Relaxed crystal structures

CaW3N6 (P63/mcm), relaxed in r2SCAN:
{"group": "P6_3/mcm", "cell": {"a": 5.051, "c": 12.054}, "sites": [["Ca", "2b", 0, 0, 0], ["W", "6g", 0.34, 0, 0.25], ["N", "12k", 0.6776, 0, 0.1511]]}

W4Ga2C3 (P63/mmc), relaxed in r2SCAN:
{"group": "P6_3/mmc", "cell": {"a": 2.897, "c": 30.675}, "sites": [["W", "4f", "2/3", "1/3", 0.2037], ["W", "4f", "2/3", "1/3", 0.1116], ["C", "2c", "1/3", "2/3", 0.25], ["C", "4f", "1/3", "2/3", 0.1567], ["Ga", "4f", "1/3", "2/3", 0.0392]]}

W4Ga2C3 (P-6m2), relaxed in r2SCAN:
{"group": "P-6m2", "cell": {"a": 2.904, "c": 15.324}, "sites": [["W", "2i", "2/3", "1/3", 0.4073], ["W", "2i", "2/3", "1/3", 0.2234], ["C", "1d", "1/3", "2/3", 0.5], ["C", "2h", "1/3", "2/3", 0.3131], ["Ga", "2g", 0, 0, 0.0804]]}

W10Ga2C9 (P-6m2), relaxed in r2SCAN:
{"group": "P-6m2", "cell": {"a": 2.91, "c": 32.335}, "sites": [["W", "2i", "2/3", "1/3", 0.1057], ["W", "2i", "2/3", "1/3", 0.193], ["W", "2i", "2/3", "1/3", 0.2808], ["W", "2i", "2/3", "1/3", 0.3685], ["W", "2i", "2/3", "1/3", 0.4562], ["C", "2h", "1/3", "2/3", 0.148], ["C", "2h", "1/3", "2/3", 0.2364], ["C", "2h", "1/3", "2/3", 0.3243], ["C", "2h", "1/3", "2/3", 0.4122], ["C", "1d", "1/3", "2/3", 0.5], ["Ga", "2g", 0, 0, 0.0381]]}

W10Ge2C9 (P-6m2), relaxed in r2SCAN:
{"group": "P-6m2", "cell": {"a": 2.918, "c": 32.098}, "sites": [["W", "2i", "2/3", "1/3", 0.1029], ["W", "2i", "2/3", "1/3", 0.191], ["W", "2i", "2/3", "1/3", 0.2793], ["W", "2i", "2/3", "1/3", 0.3676], ["W", "2i", "2/3", "1/3", 0.4559], ["C", "2h", "1/3", "2/3", 0.1461], ["C", "2h", "1/3", "2/3", 0.2347], ["C", "2h", "1/3", "2/3", 0.3232], ["C", "2h", "1/3", "2/3", 0.4116], ["C", "1d", "1/3", "2/3", 0.5], ["Ge", "2g", 0, 0, 0.0382]]}

W7N8 (Cmmm), relaxed in r2SCAN:
{"group": "Cmmm", "cell": {"a": 4.122, "b": 20.662, "c": 4.046}, "sites": [["W", "2a", 0, 0, 0], ["W", "4i", 0, 0.4002, 0], ["W", "4j", 0, 0.1009, 0.5], ["W", "4i", 0, 0.202, 0], ["N", "2b", 0.5, 0, 0], ["N", "2d", 0, 0, 0.5], ["N", "4j", 0, 0.401, 0.5], ["N", "4i", 0, 0.3009, 0], ["N", "4j", 0, 0.1962, 0.5]]}

Ti2W5N8 (Cmmm), relaxed in LDA:
{"group": "Cmmm", "cell": {"a": 4.1, "b": 20.696, "c": 3.998}, "sites": [["W", "2a", 0, 0, 0], ["W", "4i", 0, 0.3999, 0], ["W", "4j", 0, 0.1019, 0.5], ["Ti", "4i", 0, 0.2071, 0], ["N", "2b", 0.5, 0, 0], ["N", "2d", 0, 0, 0.5], ["N", "4j", 0, 0.4021, 0.5], ["N", "4i", 0, 0.3005, 0], ["N", "4j", 0, 0.1901, 0.5]]}

W2MoN3 (P4mm), relaxed in r2SCAN:
{"group": "P4mm", "cell": {"a": 4.098, "c": 12.298}, "sites": [["Mo", "1b", 0.5, 0.5, 0], ["N", "2c", 0.5, 0, 0.001], ["Mo", "2c", 0.5, 0, 0.167], ["N", "1a", 0, 0, 0.167], ["W", "1b", 0.5, 0.5, 0.3357], ["N", "2c", 0.5, 0, 0.3349], ["W", "2c", 0.5, 0, 0.5012], ["N", "1a", 0, 0, 0.502], ["W", "1b", 0.5, 0.5, 0.6684], ["N", "2c", 0.5, 0, 0.6684], ["W", "2c", 0.5, 0, 0.8359], ["N", "1a", 0, 0, 0.8352]]}

W8Mo2N11 (Cmmm), relaxed in r2SCAN:
{"group": "Cmmm", "cell": {"a": 4.116, "b": 28.849, "c": 4.068}, "sites": [["W", "2b", 0.5, 0, 0], ["W", "2d", 0, 0, 0.5], ["N", "2c", 0.5, 0, 0.5], ["W", "4i", 0, 0.0716, 0], ["N", "4i", 0, 0.4289, 0], ["N", "4j", 0, 0.0706, 0.5], ["W", "4i", 0, 0.3571, 0], ["W", "4j", 0, 0.1439, 0.5], ["N", "4j", 0, 0.3577, 0.5], ["Mo", "4i", 0, 0.2163, 0], ["N", "4i", 0, 0.2873, 0], ["N", "4j", 0, 0.211, 0.5]]}

WP (Pnma), relaxed in LDA:
{"group": "Pnma", "cell": {"a": 5.66, "b": 3.211, "c": 6.19}, "sites": [["W", "4c", 0.0131, 0.25, 0.1883], ["P", "4c", 0.1823, 0.25, 0.5652]]}

W32Mo2N35 (Cmmm), relaxed in r2SCAN:
{"group": "Cmmm", "cell": {"a": 4.105, "b": 94.489, "c": 4.09}, "sites": [["W", "2b", 0.5, 0, 0], ["W", "2d", 0, 0, 0.5], ["N", "2c", 0.5, 0, 0.5], ["W", "4i", 0, 0.0217, 0], ["N", "4i", 0, 0.4783, 0], ["N", "4j", 0, 0.0217, 0.5], ["W", "4i", 0, 0.4566, 0], ["W", "4j", 0, 0.0434, 0.5], ["N", "4j", 0, 0.4566, 0.5], ["W", "4i", 0, 0.0651, 0], ["N", "4i", 0, 0.4349, 0], ["N", "4j", 0, 0.0651, 0.5], ["W", "4i", 0, 0.4132, 0], ["W", "4j", 0, 0.0868, 0.5], ["N", "4j", 0, 0.4132, 0.5], ["W", "4i", 0, 0.1085, 0], ["N", "4i", 0, 0.3915, 0], ["N", "4j", 0, 0.1085, 0.5], ["W", "4i", 0, 0.3697, 0], ["W", "4j", 0, 0.1303, 0.5], ["N", "4j", 0, 0.3698, 0.5], ["W", "4i", 0, 0.152, 0], ["N", "4i", 0, 0.348, 0], ["N", "4j", 0, 0.1519, 0.5], ["W", "4i", 0, 0.3262, 0], ["W", "4j", 0, 0.1738, 0.5], ["N", "4j", 0, 0.3263, 0.5], ["W", "4i", 0, 0.1955, 0], ["N", "4i", 0, 0.3046, 0], ["N", "4j", 0, 0.1952, 0.5], ["W", "4i", 0, 0.2826, 0], ["W", "4j", 0, 0.2177, 0.5], ["N", "4j", 0, 0.2829, 0.5], ["Mo", "4i", 0, 0.2397, 0], ["N", "4i", 0, 0.2614, 0], ["N", "4j", 0, 0.2381, 0.5]]}

Cr2W8N11 (Cmmm), relaxed in r2SCAN:
{"group": "Cmmm", "cell": {"a": 4.091, "b": 28.6, "c": 4.045}, "sites": [["W", "2b", 0.5, 0, 0], ["W", "2d", 0, 0, 0.5], ["N", "2c", 0.5, 0, 0.5], ["W", "4i", 0, 0.0721, 0], ["N", "4i", 0, 0.4282, 0], ["N", "4j", 0, 0.0712, 0.5], ["W", "4i", 0, 0.3537, 0], ["W", "4j", 0, 0.148, 0.5], ["N", "4j", 0, 0.3565, 0.5], ["Cr", "4i", 0, 0.2204, 0], ["N", "4i", 0, 0.286, 0], ["N", "4j", 0, 0.2121, 0.5]]}

W22N23 (Cmmm), relaxed in r2SCAN:
{"group": "Cmmm", "cell": {"a": 4.108, "b": 61.653, "c": 4.083}, "sites": [["W", "2b", 0.5, 0, 0], ["W", "2d", 0, 0, 0.5], ["N", "2c", 0.5, 0, 0.5], ["W", "4i", 0, 0.0333, 0], ["N", "4i", 0, 0.4667, 0], ["N", "4j", 0, 0.0333, 0.5], ["W", "4i", 0, 0.4334, 0], ["W", "4j", 0, 0.0665, 0.5], ["N", "4j", 0, 0.4335, 0.5], ["W", "4i", 0, 0.0998, 0], ["N", "4i", 0, 0.4002, 0], ["N", "4j", 0, 0.0997, 0.5], ["W", "4i", 0, 0.3668, 0], ["W", "4j", 0, 0.1331, 0.5], ["N", "4j", 0, 0.3669, 0.5], ["W", "4i", 0, 0.1666, 0], ["N", "4i", 0, 0.3337, 0], ["N", "4j", 0, 0.166, 0.5], ["W", "4i", 0, 0.3001, 0], ["W", "4j", 0, 0.2002, 0.5], ["N", "4j", 0, 0.3005, 0.5], ["W", "4i", 0, 0.2338, 0], ["N", "4i", 0, 0.2671, 0], ["N", "4j", 0, 0.232, 0.5]]}
